Relaxed point defects in InGaAl2O6 (C2/c)

Each is one defect in a periodic cell, named by the atoms that it adds and removes. Nearby atoms may have rearranged, and its site needn't be the most stable one. Unless it was free, the lattice is the bulk crystal's, which may come from another functional.

O in place of one In atom (Al16Ga8In7O49, charge -2, atomic moments summing to 0.8 μB), loosely relaxed in r2SCAN:
80
Lattice="-6.8473 -5.0681 5.2006 6.8473 -5.0681 -5.2006 3.8998 0 10.3929" pbc="T T T"
O 4.9 -5.939 -3.28
O 6.562 -4.546 -1.502
In 5.031 -6.238 -1.247
O 3.571 -4.381 -0.967
O 3.693 -7.664 -0.564
O 1.007 -4.42 -0.106
O 7.798 -5.573 0.314
O 1.278 -7.372 0.386
O 0.715 -0.97 0.636
O 5.016 -5.852 0.844
Al 0.692 -5.796 0.956
Ga 3.169 -7.181 1.114
In 3.802 -4.033 1.237
Ga -0.628 -2.021 1.299
Al 6.648 -5.922 1.58
O 2.396 -5.624 1.828
O 2.478 -2.51 2.074
O -2.722 -7.211 2.156
O -0.272 -5.72 2.428
O -2.274 -4.323 2.625
O 6.574 -4.638 2.73
O 3.733 -7.762 2.777
O -0.602 -8.547 2.96
O -0.281 -2.565 3.052
O 4.053 -4.147 3.381
Al -0.405 -4.313 3.492
Al 8.394 -4.323 3.557
Ga -2.33 -7.94 3.728
Ga 2.589 -3.053 3.818
In 2.941 -6.102 3.988
O 1.318 -4.394 4.236
Al -3.145 -4.309 4.167
Al 1.493 -9.427 4.35
Al 5.696 -4.35 4.264
O 1.4 -7.692 4.727
O -1.335 -4.537 4.948
O 5.781 -2.665 4.937
O 7.416 -4.713 4.995
O 4.919 -5.747 5.096
O -1.809 -7.545 5.45
O -3.459 -5.455 5.512
O 2.689 -2.53 5.575
Al -1.702 -5.84 6.102
Al 7.298 -5.88 6.245
O 2.662 -5.815 6.158
Al 2.799 -0.843 6.183
Ga 1.359 -7.125 6.465
In 1.357 -4.058 6.453
Al -4.641 -5.941 6.682
O 0.045 -5.824 6.705
Al 4.394 -5.835 6.818
O 0.056 -2.508 7.345
O 6.123 -5.415 7.432
O 4.443 -7.521 7.454
O -2.166 -5.801 7.836
O 2.157 -0.686 7.823
O -4.64 -4.81 7.999
O 3.962 -4.522 7.954
O 1.329 -7.675 8.194
O 5.676 -2.511 8.373
Al -2.869 -4.373 8.648
O 1.381 -4.414 8.643
Al 5.697 -4.251 8.723
In -0.194 -6.105 8.941
In 4.132 -1.03 8.952
Ga 0.212 -3.013 9.123
Ga 4.608 -8.166 9.23
Al 3.065 -4.352 9.449
O 3.194 -9.256 9.49
O -1.281 -4.074 9.471
O 2.86 -2.664 10.013
O -3.681 -4.58 10.245
O 2.867 -5.781 10.475
O 0.203 -2.448 10.863
O 0.229 -5.533 11.051
In -1.182 -3.957 11.668
Ga -0.74 -7.017 11.84
Al 1.873 -5.696 11.93
O -2.302 -5.84 11.993
O -0.951 -4.385 13.866

Ga in place of one O atom (Al16Ga9In8O47, charge +1), loosely relaxed in r2SCAN:
80
Lattice="-6.8473 -5.0681 5.2006 6.8473 -5.0681 -5.2006 3.8998 0 10.3929" pbc="T T T"
O 5.036 -5.744 -3.507
In 5.477 -5.861 -1.275
O 3.798 -4.461 -1.121
O 7.406 -5.634 -0.125
O 1.575 -4.387 0.11
O 3.284 -8.002 0.195
O 5.061 -5.923 0.848
O 0.823 -0.742 0.821
Al 0.659 -5.5 1.113
In 3.551 -4.173 1.089
In -0.609 -8.932 1.167
Ga -0.483 -1.985 1.287
Ga 1.784 -7.928 1.362
Al 6.837 -5.706 1.548
Al -2.009 -5.689 1.741
O 2.171 -6.15 1.934
O -2.147 -7.487 2.012
O 2.245 -2.513 2.131
O 8.589 -5.582 2.245
O -0.324 -5.608 2.584
O 6.482 -4.372 2.627
O 4.107 -7.786 3.005
O -2.362 -4.45 3.025
O -0.513 -2.551 3.041
O 3.88 -4.237 3.23
O -0.39 -9.085 3.388
Al 8.259 -4.31 3.484
Al -0.578 -4.234 3.684
Ga -1.927 -8.033 3.756
Ga 2.487 -3.099 3.826
In 2.929 -6.145 4.004
Al 5.559 -4.308 4.148
Al 1.26 -9.298 4.231
O 1.177 -4.372 4.252
Al -3.557 -4.291 4.261
O 1.493 -7.632 4.832
O 5.653 -2.623 4.848
O 7.294 -4.727 4.91
O 4.828 -5.655 5.059
O -3.439 -5.658 5.324
O -1.798 -7.62 5.526
O -1.173 -4.191 5.464
O 2.573 -2.569 5.592
Al -1.728 -5.934 6.149
Al 2.836 -0.927 6.149
Al 7.306 -5.901 6.179
O 2.586 -5.62 6.246
In 1.118 -4.059 6.381
Ga -2.03 -2.665 6.49
Ga 1.48 -7.083 6.577
Ga 5.944 -2.038 6.576
Al -4.372 -5.914 6.817
Al 4.363 -5.791 6.789
O -0.055 -5.975 6.906
O 4.169 -7.604 7.013
O -0.164 -2.41 7.324
O 6.132 -5.552 7.403
O -2.62 -5.776 7.669
O -4.683 -4.407 7.841
O 4.102 -4.567 8.139
O 1.511 -7.592 8.348
O 5.928 -2.566 8.317
O 1.312 -4.254 8.598
Al -2.912 -4.411 8.743
Al 5.878 -4.344 8.734
Ga 4.228 -7.682 8.987
In 0.01 -6.179 9.072
Ga -0.04 -3.02 9.084
In 4.47 -0.976 9.066
Al 2.923 -4.161 9.333
O 3.083 -9.415 9.445
O -1.249 -4.414 9.502
O 3.152 -2.513 9.931
O -3.885 -4.752 10.15
O 2.907 -5.245 10.701
O 0.194 -2.499 10.812
O 0.247 -5.67 11.293
In -1.25 -3.984 11.676
O -2.398 -5.92 12.086
O -1.189 -4.241 13.824

Ga in place of one O atom (Al16Ga9In8O47, charge +3), loosely relaxed in r2SCAN:
80
Lattice="-6.8473 -5.0681 5.2006 6.8473 -5.0681 -5.2006 3.8998 0 10.3929" pbc="T T T"
O 4.86 -5.968 -3.394
In 5.374 -5.874 -1.272
O 3.859 -4.335 -1.107
O 7.203 -5.502 -0.175
O 3.408 -8.002 0.193
O 1.656 -4.367 0.173
O 4.969 -5.736 0.94
O 0.722 -0.683 0.886
In -1.177 -9.16 1.058
Ga 1.74 -7.987 1.074
Al 0.691 -5.463 1.116
In 3.619 -3.987 1.092
Ga -0.541 -2.014 1.34
Ga 4.612 -7.448 1.489
Al 6.801 -5.678 1.542
Al -1.974 -5.701 1.652
O 2.068 -6.341 1.881
O -2.166 -7.455 2.019
O 8.552 -5.53 2.165
O 2.362 -2.451 2.159
O 2.13 -9.277 2.464
O -0.303 -5.613 2.548
O -2.358 -4.349 2.774
O 6.475 -4.558 2.877
O -0.401 -9.079 3.109
O -0.365 -2.532 3.101
O 4.134 -7.636 3.253
O 3.763 -4.355 3.355
Al 8.26 -4.322 3.49
Al -0.568 -4.234 3.61
Ga -1.805 -7.978 3.755
In 2.618 -6.161 3.947
Ga 2.417 -3.066 3.852
Al 1.175 -9.293 4.09
Al 5.374 -4.242 4.19
Al -3.224 -4.357 4.303
O 1.159 -4.396 4.292
O 1.344 -7.669 4.817
O 5.606 -2.579 4.786
O -3.549 -5.826 5.22
O 7.709 -4.518 5.187
O -1.41 -4.429 5.151
O 5.266 -5.478 5.403
O -1.652 -7.622 5.558
O 2.547 -2.527 5.613
Al -1.708 -5.922 6.102
Al 2.885 -0.873 6.147
Al 7.046 -5.863 6.162
O 2.705 -5.747 6.158
In 1.232 -4.065 6.415
Ga 1.421 -7.086 6.546
Ga 5.921 -2.026 6.521
Al -4.396 -5.841 6.778
O -0.02 -5.859 6.883
Al 4.416 -5.832 6.939
O -0.292 -2.457 7.195
O 4.33 -7.614 7.337
O -2.646 -5.6 7.559
O 6.184 -5.719 7.692
O 4.112 -4.582 8.185
O 5.916 -2.605 8.242
O 1.451 -7.618 8.295
O 1.313 -4.186 8.584
Al -2.917 -4.343 8.749
Al 5.933 -4.339 8.789
In 0.016 -6.149 9.045
Ga -0.153 -3.01 9.007
Ga 4.481 -8.119 9.119
In 4.665 -1.083 9.143
Al 2.918 -4.158 9.345
O 3.182 -9.463 9.353
O -1.28 -4.433 9.522
O -4.017 -4.834 10
O 3.234 -2.552 9.981
O 2.99 -5.39 10.6
O 0.148 -2.473 10.719
O 0.285 -5.711 11.205
In -1.033 -3.98 11.74
O -2.356 -5.832 12.097
O -0.983 -4.307 13.895

Ga in place of one O atom (Al16Ga9In8O47, charge +5), loosely relaxed in r2SCAN:
80
Lattice="-6.8473 -5.0681 5.2006 6.8473 -5.0681 -5.2006 3.8998 0 10.3929" pbc="T T T"
O 4.994 -5.484 -3.47
In 4.378 -6.213 -1.37
O 3.63 -4.288 -0.726
O 3.423 -7.841 -0.349
O 7.404 -5.6 -0.271
O 1.03 -4.324 -0.132
O 0.766 -7.49 0.413
O 5.139 -6.168 0.71
Al 0.791 -5.727 0.925
O 0.685 -1.136 0.885
Ga -1.066 -1.984 0.99
Ga 3.694 -7.208 1.342
In -0.52 -8.925 1.35
In 4.23 -4.252 1.405
Al 6.825 -5.851 1.489
O 2.535 -5.734 1.598
Al -1.907 -5.903 1.676
O 8.567 -5.24 2.044
O -1.843 -7.534 2.425
O 6.114 -4.529 2.454
O 1.211 -9.673 2.626
O 0.113 -5.596 2.572
O -2.265 -4.538 2.714
O 2.267 -2.032 2.76
O -0.763 -2.509 2.895
O 3.547 -7.685 3.111
Ga 0.615 -1.367 3.264
Al 8.593 -4.253 3.502
O 3.84 -4.416 3.583
Al -0.542 -4.273 3.553
In 2.153 -6.001 3.736
Ga -2.765 -7.592 4.06
Al -3.186 -4.417 4.229
Al 5.664 -4.368 4.179
Ga 2.792 -3.07 4.165
Al 1.478 -9.241 4.341
O 1.1 -4.014 4.403
O 5.615 -2.601 4.701
O 1.078 -7.64 4.81
O 7.462 -4.656 4.755
O -3.778 -5.966 5.023
O -1.469 -4.629 5.02
O 5.379 -5.58 5.486
O -1.86 -7.515 5.742
O 2.752 -2.489 5.877
O 2.556 -5.785 5.983
Al 7.1 -5.721 6.15
Al 2.982 -0.783 6.221
Al -1.616 -5.845 6.25
Ga 1.274 -7.073 6.529
In 1.286 -3.987 6.55
Ga 5.79 -2.089 6.451
Al 4.196 -5.935 6.714
Al -4.453 -5.798 6.718
O -0.045 -5.806 7.051
O 4.439 -7.614 7.276
O -2.833 -5.16 7.361
O 0.152 -2.397 7.486
O 6.531 -5.792 7.855
O 4.188 -4.672 7.928
O 1.547 -7.623 8.246
O 6.106 -2.663 8.195
O 1.556 -4.422 8.67
Al 5.853 -4.396 8.764
Al -2.608 -4.152 8.809
Ga 4.62 -8.09 9.062
In 0.315 -6.147 9.194
Ga 0.516 -2.94 9.201
In 4.727 -1.118 9.156
Al 3.248 -4.312 9.406
O 3.33 -9.435 9.524
O -1.022 -4.139 9.586
O 2.991 -2.489 9.616
O -3.756 -4.747 10.019
O 2.874 -5.59 10.609
O 0.661 -2.425 10.994
O 0.307 -5.893 11.301
In -0.859 -3.981 11.748
O -2.289 -5.83 12.172
O -0.941 -4.329 13.824

Ga in place of one O atom (Al16Ga9In8O47, charge -1), loosely relaxed in r2SCAN:
80
Lattice="-6.8473 -5.0681 5.2006 6.8473 -5.0681 -5.2006 3.8998 0 10.3929" pbc="T T T"
O 4.915 -5.885 -3.416
O 6.281 -4.346 -1.485
In 5.17 -6.139 -1.229
O 3.618 -4.301 -0.85
O 3.825 -7.588 -0.616
O 1.011 -4.338 -0.131
O 7.67 -5.737 0.21
Al 0.695 -5.805 0.781
O 0.926 -0.804 0.774
O 5.059 -5.903 1.016
In -1.184 -8.962 1.131
Ga 3.574 -7.272 1.216
Ga 1.35 -8.603 1.343
In 3.801 -4.123 1.281
Ga -0.498 -1.947 1.277
O 2.371 -5.818 1.63
Al 6.783 -5.925 1.717
Al -1.952 -5.799 1.663
O 2.506 -2.591 2.124
O -2.221 -7.434 2.346
O -0.131 -5.69 2.368
O -2.221 -4.401 2.68
O 6.557 -4.579 2.852
O -0.27 -2.559 2.993
O 3.859 -7.658 3.088
O 3.889 -4.364 3.482
Al -0.449 -4.298 3.457
Al 8.382 -4.317 3.509
In 2.534 -6.157 3.846
Ga 2.53 -3.093 3.867
Ga -1.864 -8.105 4
Al -3.128 -4.269 4.188
Al 5.533 -4.249 4.211
O 1.241 -4.398 4.259
Al 1.147 -9.436 4.356
O 1.2 -7.664 4.755
O 5.657 -2.565 4.756
O -1.271 -4.513 5.003
O 7.718 -4.43 5.183
O -3.41 -5.671 5.271
O 5.377 -5.545 5.342
O 2.704 -2.551 5.605
O -1.644 -7.6 5.753
O 2.716 -5.79 6.036
Al -1.655 -5.829 6.112
Al 7.122 -5.837 6.161
Al 2.669 -0.833 6.161
Ga 1.397 -7.074 6.481
In 1.343 -4.034 6.482
Ga 5.78 -1.982 6.503
Al -4.273 -5.977 6.796
Al 4.436 -5.811 6.83
O 0.039 -5.797 6.901
O 4.384 -7.554 7.224
O -0.05 -2.589 7.359
O -2.577 -5.594 7.617
O 6.214 -5.558 7.639
O 1.82 -0.671 7.691
O 4.009 -4.488 7.927
O -4.845 -4.739 8.024
O 1.451 -7.645 8.21
O 5.806 -2.523 8.233
O 1.454 -4.329 8.692
Al -2.932 -4.313 8.791
Al 5.835 -4.241 8.752
In 4.489 -0.933 9.034
Ga 4.623 -7.777 9.135
In 0.161 -6.114 9.095
Ga 0.109 -3.071 9.111
O 3.279 -9.292 9.3
Al 3.154 -4.22 9.447
O -1.235 -4.352 9.52
O 3.082 -2.478 9.936
O -3.872 -4.552 10.262
O 2.797 -5.653 10.497
O 0.245 -2.483 10.821
O 0.248 -5.765 11.264
In -1.138 -3.975 11.719
O -2.447 -5.807 12.036
O -0.937 -4.259 13.866

Ga in place of one O atom (Al16Ga9In8O47, charge +2, atomic moments summing to 0.7 μB), loosely relaxed in r2SCAN:
80
Lattice="-6.8473 -5.0681 5.2006 6.8473 -5.0681 -5.2006 3.8998 0 10.3929" pbc="T T T"
O 5.034 -5.737 -3.522
In 5.472 -5.836 -1.281
O 3.818 -4.431 -1.124
O 7.372 -5.6 -0.159
O 1.627 -4.443 0.145
O 3.272 -7.979 0.18
O 0.802 -0.697 0.809
O 5.048 -5.913 0.85
In -0.689 -8.94 1.148
In 3.596 -4.134 1.092
Al 0.677 -5.456 1.216
Ga 1.774 -7.923 1.323
Ga -0.47 -1.973 1.307
Al 6.833 -5.704 1.523
Al -2.003 -5.685 1.75
O -2.169 -7.48 2.009
O 2.131 -6.206 1.999
O 2.214 -2.488 2.13
O 8.583 -5.574 2.208
O 2.145 -9.398 2.582
O -0.352 -5.596 2.641
O 6.47 -4.38 2.624
O 4.149 -7.767 3.024
O -2.387 -4.411 2.993
O -0.523 -2.53 3.056
O 3.867 -4.231 3.231
O -0.379 -9.047 3.327
Al 8.221 -4.321 3.449
Al -0.598 -4.202 3.713
Ga -1.908 -8.004 3.755
Ga 2.477 -3.081 3.823
In 2.933 -6.147 4.024
Al 5.548 -4.305 4.15
Al 1.255 -9.276 4.204
Al -3.544 -4.28 4.264
O 1.166 -4.349 4.272
O 1.485 -7.625 4.833
O 5.662 -2.619 4.842
O 7.299 -4.721 4.907
O 4.825 -5.642 5.081
O -3.457 -5.668 5.3
O -1.776 -7.603 5.527
O -1.218 -4.184 5.462
O 2.596 -2.559 5.59
Al -1.741 -5.914 6.148
Al 2.86 -0.914 6.136
Al 7.3 -5.903 6.171
O 2.592 -5.642 6.267
In 1.153 -4.045 6.393
Ga -2.037 -2.652 6.491
Ga 1.43 -7.072 6.566
Ga 5.955 -2.045 6.569
Al -4.384 -5.89 6.805
Al 4.372 -5.798 6.812
O -0.07 -5.949 6.919
O 4.229 -7.613 7.074
O -0.148 -2.417 7.298
O 6.148 -5.572 7.42
O -2.657 -5.752 7.654
O 4.116 -4.643 8.202
O 1.529 -7.6 8.334
O 5.905 -2.596 8.306
O 1.323 -4.256 8.617
Al -2.897 -4.39 8.737
Al 5.898 -4.37 8.755
Ga 4.199 -7.941 8.931
In 0.024 -6.177 9.075
Ga -0.047 -3.018 9.061
In 4.495 -1.05 9.066
O 3.065 -9.459 9.405
Al 2.927 -4.201 9.367
O -1.242 -4.422 9.504
O 3.189 -2.558 9.968
O -3.905 -4.761 10.106
O 2.961 -5.32 10.715
O 0.194 -2.495 10.791
O 0.261 -5.669 11.29
In -1.178 -3.997 11.668
O -2.378 -5.901 12.087
O -1.201 -4.241 13.846

Ga in place of one O atom (Al16Ga9In8O47, charge +4, atomic moments summing to 0.6 μB), loosely relaxed in r2SCAN:
80
Lattice="-6.8473 -5.0681 5.2006 6.8473 -5.0681 -5.2006 3.8998 0 10.3929" pbc="T T T"
O 4.868 -5.922 -3.429
In 5.397 -5.841 -1.281
O 3.885 -4.319 -1.107
O 7.218 -5.484 -0.156
O 3.231 -7.992 0.174
O 1.694 -4.436 0.193
O 0.773 -0.681 0.83
O 4.973 -5.868 0.896
In -1.27 -9.095 1.075
In 3.669 -4.037 1.092
Al 0.667 -5.408 1.206
Ga 1.797 -8.066 1.31
Ga 4.745 -7.671 1.311
Ga -0.525 -1.967 1.329
Al 6.795 -5.709 1.546
Al -1.992 -5.656 1.704
O 1.932 -6.394 1.965
O -2.178 -7.415 2.059
O 2.348 -2.513 2.127
O 8.562 -5.532 2.194
O 2.13 -9.409 2.534
O -0.366 -5.517 2.622
O 6.45 -4.526 2.822
O -2.407 -4.298 2.835
O -0.368 -9.037 3.097
O 4.126 -7.719 3.081
O -0.379 -2.472 3.096
O 3.765 -4.373 3.34
Al 8.208 -4.298 3.465
Al -0.6 -4.137 3.686
Ga -1.775 -7.948 3.781
Ga 2.413 -3.078 3.843
In 2.727 -6.188 3.953
Al 1.199 -9.29 4.143
Al 5.392 -4.234 4.178
O 1.13 -4.356 4.327
Al -3.358 -4.312 4.288
O 1.375 -7.641 4.792
O 5.615 -2.571 4.784
O -3.477 -5.788 5.224
O 7.643 -4.495 5.159
O -1.447 -4.196 5.302
O 5.254 -5.511 5.351
O -1.627 -7.596 5.573
O 2.594 -2.508 5.591
Al -1.709 -5.881 6.11
Al 7.046 -5.875 6.135
O 2.715 -5.718 6.142
Al 2.889 -0.863 6.161
In 1.299 -4.032 6.434
Ga 1.406 -7.046 6.513
Ga 5.93 -2.035 6.525
Al -4.371 -5.913 6.765
O -0.017 -5.816 6.855
Al 4.422 -5.808 6.903
O 4.313 -7.615 7.182
O -0.197 -2.464 7.213
O -2.64 -5.667 7.589
O 6.185 -5.721 7.661
O 4.12 -4.625 8.209
O 5.909 -2.634 8.244
O 1.47 -7.6 8.263
O 1.339 -4.237 8.609
Al -2.899 -4.379 8.754
Al 5.946 -4.37 8.803
Ga 4.351 -8.162 8.904
In 0.022 -6.151 9.029
Ga -0.101 -3.026 8.999
In 4.628 -1.132 9.119
O 3.127 -9.423 9.401
Al 2.934 -4.203 9.376
O -1.256 -4.431 9.506
O 3.244 -2.587 9.999
O -3.978 -4.781 10.057
O 3.006 -5.425 10.647
O 0.181 -2.484 10.71
O 0.288 -5.702 11.223
In -1.016 -3.998 11.685
O -2.35 -5.842 12.116
O -1.079 -4.298 13.882

Al in place of one O atom (Al17Ga8In8O47, charge +1), loosely relaxed in r2SCAN:
80
Lattice="-6.8473 -5.0681 5.2006 6.8473 -5.0681 -5.2006 3.8998 0 10.3929" pbc="T T T"
O 4.964 -5.909 -3.389
O 6.253 -4.192 -1.373
In 5.273 -6.048 -1.233
O 3.603 -4.326 -0.866
O 3.892 -7.44 -0.63
O 1.059 -4.475 -0.1
O 7.677 -5.711 0.191
O 1.027 -0.871 0.694
Al 0.68 -5.96 0.793
Al 1.189 -9.165 1.146
O 5.097 -5.815 1.051
In -1.294 -8.888 1.175
Ga 3.821 -7.256 1.207
In 3.598 -4.175 1.236
Ga -0.452 -1.979 1.315
O 2.341 -6.093 1.605
Al 6.826 -5.916 1.722
Al -1.964 -5.756 1.674
O 2.462 -2.558 2.135
O -2.29 -7.382 2.352
O -0.149 -5.686 2.37
O -2.225 -4.305 2.642
O 6.6 -4.577 2.873
O 3.858 -7.718 3.01
O -0.206 -2.567 3.051
O 3.793 -4.403 3.421
Al -0.498 -4.321 3.479
Al 8.4 -4.348 3.52
In 2.482 -6.201 3.818
Ga 2.389 -3.133 3.853
Ga -1.968 -8.043 4.003
Al 5.452 -4.249 4.141
Al -3.173 -4.08 4.16
O 1.149 -4.447 4.346
Al 1.149 -9.384 4.356
O 5.69 -2.584 4.726
O 1.244 -7.649 4.84
O -1.522 -4.711 4.932
O 7.783 -4.438 5.207
O 5.412 -5.522 5.306
O 2.719 -2.56 5.557
O -2.131 -7.342 5.682
O -3.954 -4.295 5.825
O 2.805 -5.77 6.002
Al 7.158 -5.846 6.149
Al 2.678 -0.839 6.1
Al -1.439 -5.831 6.253
Ga 1.609 -7.095 6.544
Ga 5.791 -2.013 6.484
In 1.53 -4.036 6.563
Al 4.503 -5.822 6.808
Al -4.2 -5.928 6.891
O 0.167 -5.839 6.94
O 4.378 -7.577 7.202
O -0.016 -2.609 7.325
O -2.567 -5.572 7.591
O 6.225 -5.592 7.617
O 1.863 -0.696 7.67
O -5.057 -4.704 7.948
O 4.018 -4.528 7.943
O 5.783 -2.557 8.23
O 1.548 -7.665 8.256
O 1.507 -4.339 8.725
Al 5.826 -4.292 8.741
Al -2.798 -4.296 8.812
In 4.36 -1.032 8.927
Ga 4.636 -7.884 9.085
Ga 0.166 -3.062 9.09
In 0.296 -6.16 9.161
O 3.319 -9.349 9.263
O -1.154 -4.367 9.498
Al 3.198 -4.295 9.491
O 3.135 -2.555 9.989
O -3.862 -4.585 10.158
O 2.803 -5.771 10.488
O 0.265 -2.48 10.797
O 0.253 -5.767 11.272
In -1.096 -3.99 11.687
O -2.442 -5.829 11.966
O -0.906 -4.33 13.783

Al in place of one O atom (Al17Ga8In8O47, charge +3), loosely relaxed in r2SCAN:
80
Lattice="-6.8473 -5.0681 5.2006 6.8473 -5.0681 -5.2006 3.8998 0 10.3929" pbc="T T T"
O 4.892 -5.904 -3.438
In 5.394 -5.828 -1.308
O 3.869 -4.305 -1.09
O 7.205 -5.461 -0.192
O 3.271 -8.042 0.208
O 1.679 -4.468 0.215
O 0.793 -0.715 0.818
O 4.977 -5.886 0.873
In -1.214 -9.068 1.02
In 3.665 -4.045 1.092
Al 1.869 -8.015 1.246
Al 0.642 -5.503 1.173
Ga -0.51 -1.973 1.32
Al 6.795 -5.702 1.518
Al -2.019 -5.644 1.71
O -2.238 -7.417 2.038
O 1.926 -6.451 1.967
O 8.55 -5.523 2.133
O 2.391 -2.493 2.122
O 2.117 -9.324 2.443
O -0.376 -5.576 2.619
O 6.452 -4.561 2.829
O -2.372 -4.288 2.862
O -0.388 -9.016 3.076
O 4.159 -7.7 3.084
O -0.357 -2.488 3.085
O 3.786 -4.377 3.342
Al 8.24 -4.322 3.453
Al -0.587 -4.164 3.665
Ga -1.798 -7.938 3.76
Ga 2.422 -3.089 3.824
In 2.718 -6.188 3.943
Al 1.189 -9.272 4.08
Al 5.417 -4.253 4.2
O 1.156 -4.39 4.291
Al -3.372 -4.328 4.275
O 1.395 -7.654 4.803
O 5.628 -2.583 4.806
O 7.645 -4.503 5.146
O -3.428 -5.798 5.217
O -1.365 -4.202 5.319
O 5.238 -5.52 5.381
O -1.602 -7.603 5.56
O 2.562 -2.521 5.574
Al -1.69 -5.887 6.102
Al 7.057 -5.862 6.15
Al 2.875 -0.869 6.111
O 2.717 -5.735 6.161
In 1.275 -4.058 6.417
Ga 1.421 -7.07 6.533
Ga -2.058 -2.627 6.506
Ga 5.941 -2.024 6.548
Al -4.361 -5.888 6.743
O -0.008 -5.837 6.868
Al 4.425 -5.837 6.954
O -0.187 -2.461 7.217
O 4.322 -7.605 7.372
O -2.634 -5.638 7.571
O 6.203 -5.678 7.672
O 4.109 -4.618 8.229
O 1.43 -7.615 8.282
O 5.87 -2.609 8.272
O 1.32 -4.228 8.604
Al -2.898 -4.357 8.729
Al 5.925 -4.348 8.824
Ga -0.118 -3.022 9.021
In 0.018 -6.146 9.054
In 4.548 -1.083 9.08
Ga 4.439 -8.077 9.201
O 3.133 -9.489 9.337
Al 2.91 -4.179 9.377
O -1.275 -4.428 9.518
O -4.001 -4.806 9.989
O 3.202 -2.561 9.982
O 2.952 -5.361 10.667
O 0.15 -2.479 10.736
O 0.255 -5.661 11.251
In -1.118 -3.965 11.733
O -2.377 -5.848 12.068
O -1.076 -4.336 13.888

Al in place of one O atom (Al17Ga8In8O47, charge +5), loosely relaxed in r2SCAN:
80
Lattice="-6.8473 -5.0681 5.2006 6.8473 -5.0681 -5.2006 3.8998 0 10.3929" pbc="T T T"
O 5.072 -5.568 -3.574
In 4.598 -6.397 -1.458
O 3.867 -4.215 -0.487
O 3.455 -7.839 -0.318
O 7.035 -4.954 -0.06
O 1.256 -4.433 0.006
O 0.722 -7.58 0.374
Al 5.529 -4.221 0.602
O 5.141 -6.1 0.699
O 0.855 -0.992 0.735
Al 0.674 -5.906 0.928
Ga -0.672 -1.98 1.184
In -0.412 -9.036 1.388
Ga 3.767 -7.18 1.364
In 2.801 -3.957 1.39
Al 6.924 -5.909 1.563
Al -1.857 -5.876 1.672
O 2.349 -5.977 1.768
O 8.608 -5.37 2.099
O 6.097 -4.486 2.345
O -1.809 -7.567 2.39
O -0.15 -5.498 2.429
O 1.397 -9.489 2.519
O 2.438 -2.255 2.466
O -2.542 -4.508 2.598
O -0.676 -2.558 2.935
O 3.894 -7.636 3.146
O 3.803 -4.38 3.519
Al 8.566 -4.264 3.477
Al -0.412 -4.206 3.559
In 2.535 -6.084 3.927
Ga -2.711 -7.506 4.003
Al 5.607 -4.35 4.111
Ga 2.695 -3.006 4.109
Al 1.428 -9.243 4.23
Al -3.172 -4.426 4.253
O 1.218 -4.214 4.355
O 1.294 -7.576 4.729
O 7.396 -4.697 4.664
O 5.575 -2.617 4.687
O -1.421 -4.573 4.943
O -3.455 -6.048 5.128
O 5.349 -5.469 5.546
O -1.472 -7.545 5.584
O 2.567 -2.421 5.799
Al -1.666 -5.849 6.139
O 2.617 -5.777 6.135
Al 7.155 -5.741 6.103
Al 3.023 -0.781 6.2
Ga 5.882 -2.172 6.446
Ga 1.246 -7.057 6.47
In 1.235 -4.022 6.514
Al 4.259 -5.964 6.803
Al -4.486 -5.734 6.845
O -0.063 -5.777 6.987
O 4.59 -7.637 7.306
O -2.786 -5.199 7.386
O 0.059 -2.464 7.455
O 6.729 -5.72 7.89
O 4.261 -4.739 8.076
O 1.495 -7.656 8.171
O 6.166 -2.723 8.239
O 1.521 -4.386 8.639
Al 5.913 -4.444 8.774
Al -2.595 -4.216 8.832
Ga 4.583 -8.188 9.054
In 0.249 -6.185 9.136
In 4.602 -1.145 9.07
Ga 0.322 -3.028 9.181
Al 3.153 -4.323 9.397
O 3.272 -9.481 9.474
O -1.036 -4.324 9.641
O 3.138 -2.593 9.821
O -3.834 -4.815 9.968
O 2.893 -5.637 10.517
O 0.473 -2.431 10.896
O 0.383 -6.025 11.238
In -0.604 -4.049 11.878
O -2.247 -5.936 12.137
O -0.985 -4.464 13.97
